Relaxed surfaces of Bi2NaFeO6 (R3)

Miller indices refer to the conventional cell with roughly a = 5.7 Å, c = 14.2 Å. A slab's termination, or an adsorbate's site, needn't be the most stable one. Unless it was free, the lattice is the bulk crystal's, which may come from another functional.

A (01-12) slab (8 Bi, 4 Fe, 4 Na and 24 O atoms, net moment 0.6 μB), relaxed in r2SCAN+U with the first 18 atoms held:
40
Lattice="5.6893 0 0 -0.0006 5.6802 0 0 0 29.2014" pbc="T T F"
O 3.891 2.08 11.536
Fe 2.846 0.235 11.643
Bi 5.688 3.158 11.699
O 1.662 4.43 12.106
O 1.326 1.608 12.207
Bi 2.84 2.815 13.458
Na 0.001 0.122 13.567
O 3.318 0.554 13.678
O 5.213 3.248 13.771
O 1.666 2.068 15.431
O 1.047 4.916 15.546
Bi 2.845 0.313 15.709
Fe 0.002 3.07 15.653
O 4.508 1.585 16.117
O 4.171 4.443 16.217
Bi 5.686 5.65 17.469
Na 2.846 2.958 17.577
O 0.474 3.39 17.688
Bi 2.78 0.273 7.541
O 1.397 2.045 7.48
O 0.939 4.717 7.562
Fe 0.024 3.077 7.897
O 4.551 1.66 8.12
O 4.258 4.326 8.252
Bi 5.675 0.01 9.368
Na 2.858 2.902 9.506
O 2.405 0.355 9.655
O 0.582 3.364 9.751
O 4.527 4.93 11.411
O 2.359 0.351 17.823
O 4.538 4.948 19.346
O 3.789 2.147 19.514
Fe 2.864 0.193 19.701
Bi 0.004 3.113 19.713
O 1.21 1.484 20.183
O 1.75 4.299 20.171
O 3.286 0.499 21.488
Bi 2.93 2.662 21.475
Na 5.579 5.678 21.457
O 5.038 3.305 21.669

A (10-14) slab (8 Bi, 4 Fe, 4 Na and 24 O atoms), relaxed in r2SCAN+U with the first 16 atoms held:
40
Lattice="5.6893 0 0 0.0019 8.0206 0 0 0 26.1622" pbc="T T F"
O 3.319 4.217 11.283
O 2.368 0.3 11.43
Bi 2.845 6.248 11.522
Fe 2.847 2.182 11.605
Na 0.002 4.106 11.716
Bi 5.687 8.008 11.863
O 4.511 1.961 12.607
O 1.049 6.087 12.6
O 1.663 2.647 13.09
O 4.172 6.758 13.072
O 0.473 0.21 14.124
O 5.214 4.313 14.27
Bi 0 2.241 14.362
Fe 0.004 6.196 14.445
Na 2.846 0.099 14.556
Bi 2.842 4.001 14.703
O 2.036 3.036 7.464
Bi 0.158 2.157 8.337
O 4.808 4.707 8.369
O 0.533 8.017 8.432
Fe 0.017 6.289 8.9
Na 2.797 0.206 9.029
Bi 2.935 3.889 9.08
O 1.763 5.759 9.601
O 3.933 2.132 9.754
O 1.27 2.732 10.088
O 4.448 6.758 10.232
O 3.824 2 15.264
O 1.751 5.976 15.308
O 1.29 2.749 15.934
O 4.604 6.796 16.071
O 3.287 4.118 16.881
O 2.13 0.241 17.014
Fe 2.954 1.962 17.005
Bi 2.699 6.169 17.223
Na 5.46 3.854 17.751
Bi 5.491 7.685 17.916
O 4.395 1.699 18.016
O 0.961 5.796 18.184
O 3.952 6.509 18.781

A (11-23) slab (20 Bi, 10 Fe, 10 Na and 60 O atoms), relaxed in r2SCAN+U with the first 38 atoms held:
100
Lattice="9.8346 0 0 3.244 10.8774 0 0 0 27.1167" pbc="T T F"
Bi 8.37 0.781 11.527
Bi 9.992 6.22 11.527
Na 4.978 1.601 12.256
O 9.785 2.182 12.277
O 6.372 4.446 12.28
Na 6.6 7.039 12.256
O 11.407 7.621 12.277
O 7.994 9.885 12.28
O 11.176 4.739 12.438
O 12.798 10.178 12.438
Fe 1.763 2.687 12.792
Fe 3.385 8.126 12.792
O 2.545 0.897 12.871
O 3.695 3.531 12.931
O 4.167 6.336 12.871
O 5.317 8.97 12.931
O 7.199 1.388 13.163
O 8.821 6.827 13.163
Bi 8.158 3.452 13.563
Bi 9.78 8.891 13.563
Bi 5.078 4.738 13.95
Bi 6.7 10.177 13.95
Na 0.063 0.119 14.679
O 4.871 0.701 14.7
O 1.457 2.964 14.703
Na 1.685 5.558 14.679
O 6.493 6.139 14.7
O 3.079 8.403 14.703
O 6.261 3.257 14.861
O 7.884 8.696 14.861
Fe 6.683 1.205 15.215
Fe 8.305 6.644 15.215
O 9.087 4.854 15.294
O 10.709 10.293 15.294
O 8.615 2.049 15.354
O 10.237 7.488 15.354
O 3.906 5.345 15.586
O 5.528 10.784 15.586
Na 5.091 4.483 7.497
Na 6.713 9.922 7.497
O 5.106 2 7.632
O 6.728 7.439 7.632
O 8.305 0.599 7.68
O 9.927 6.037 7.68
O 2.489 3.861 7.998
O 4.111 9.299 7.998
Fe 0.272 0.172 8.181
O 2.06 0.909 8.155
Fe 1.894 5.61 8.181
O 3.682 6.348 8.155
O 7.239 4.474 8.391
O 8.861 9.912 8.391
Bi 6.517 0.849 8.709
Bi 8.139 6.288 8.709
Bi 3.421 2.243 9.012
Bi 5.043 7.682 9.012
Na 9.905 3.072 9.824
O 4.821 3.696 9.849
Na 11.527 8.51 9.824
O 6.443 9.135 9.849
O 9.796 0.627 9.979
O 11.418 6.066 9.979
O 4.61 0.827 10.095
O 6.232 6.266 10.095
O 7.355 2.255 10.205
O 8.977 7.693 10.205
Fe 6.605 4.211 10.276
Fe 8.227 9.65 10.276
O 8.677 4.958 10.513
O 10.299 10.397 10.513
O 2.291 2.884 10.71
O 3.913 8.322 10.71
Bi 3.295 4.911 11.144
Bi 4.917 10.349 11.144
Bi 3.193 1.97 16.023
Bi 4.815 7.409 16.023
Bi 9.908 3.308 16.459
Bi 11.53 8.747 16.459
O 6.348 1.477 17.056
O 7.97 6.915 17.056
Na 6.34 3.886 17.215
O 1.477 4.726 17.173
Na 7.962 9.325 17.215
O 3.099 10.164 17.173
O 1.282 1.77 17.301
O 2.904 7.209 17.301
Fe 3.269 5.142 17.421
Fe 4.891 10.581 17.421
O 3.436 0.511 17.891
O 5.058 5.95 17.891
O 3.998 3.404 17.977
O 8.586 3.948 18.004
O 5.62 8.843 17.977
O 10.208 9.386 18.004
Bi 7.377 0.559 18.56
Bi 8.999 5.997 18.56
Bi 3.867 1.848 19.416
Bi 5.489 7.286 19.416
O 5.72 1.038 19.776
O 7.341 6.477 19.776

A (0001) slab (12 Bi, 6 Fe, 6 Na and 36 O atoms), relaxed in r2SCAN+U with the first 20 atoms held:
60
Lattice="5.6893 0 0 0.0025 9.8338 0 0 0 27.6977" pbc="T T F"
Fe 0.002 3.295 12.043
Fe 2.848 8.212 12.043
O 5.212 1.657 12.988
O 1.666 3.693 12.989
O 4.507 4.532 12.987
O 2.369 6.574 12.988
O 4.512 8.61 12.989
O 1.664 9.449 12.987
Bi 2.84 1.653 13.521
Bi 5.686 6.57 13.521
Bi 5.688 0.019 14.26
Bi 2.844 4.936 14.26
O 3.891 0.51 15.233
O 1.325 1.33 15.23
O 3.317 3.14 15.238
O 1.047 5.427 15.233
O 4.171 6.247 15.23
O 0.474 8.057 15.238
Na 0 3.299 15.655
Na 2.846 8.216 15.655
Fe 0.002 0.011 7.992
Fe 2.847 4.928 7.992
O 1.801 0.377 8.274
O 4.47 1.38 8.274
O 2.266 3.188 8.274
O 4.647 5.294 8.274
O 1.626 6.297 8.274
O 5.112 8.105 8.274
Bi 5.689 3.286 8.883
Bi 2.845 8.202 8.883
Bi 2.844 1.65 9.589
Bi 5.69 6.567 9.589
O 1.035 2.1 10.579
O 4.141 2.99 10.578
O 0.513 4.779 10.584
O 3.881 7.016 10.579
O 1.298 7.907 10.578
O 3.359 9.696 10.584
Na 0 0.013 11.157
Na 2.845 4.929 11.157
Fe 2.852 1.658 16.675
Fe 0.009 6.575 16.675
O 2.179 0.028 17.58
O 4.586 1.898 17.592
O 1.738 3.059 17.579
O 5.025 4.944 17.58
O 1.743 6.815 17.592
O 4.584 7.976 17.579
Bi 0.005 0.022 18.578
Bi 2.851 4.939 18.578
Bi 0.004 3.301 18.859
Bi 2.85 8.218 18.859
O 0.594 1.621 19.89
O 3.94 3.631 19.889
O 1.169 4.655 19.884
O 3.44 6.538 19.89
O 1.097 8.548 19.889
O 4.015 9.572 19.884
Na 2.847 1.663 20.39
Na 0.004 6.58 20.39
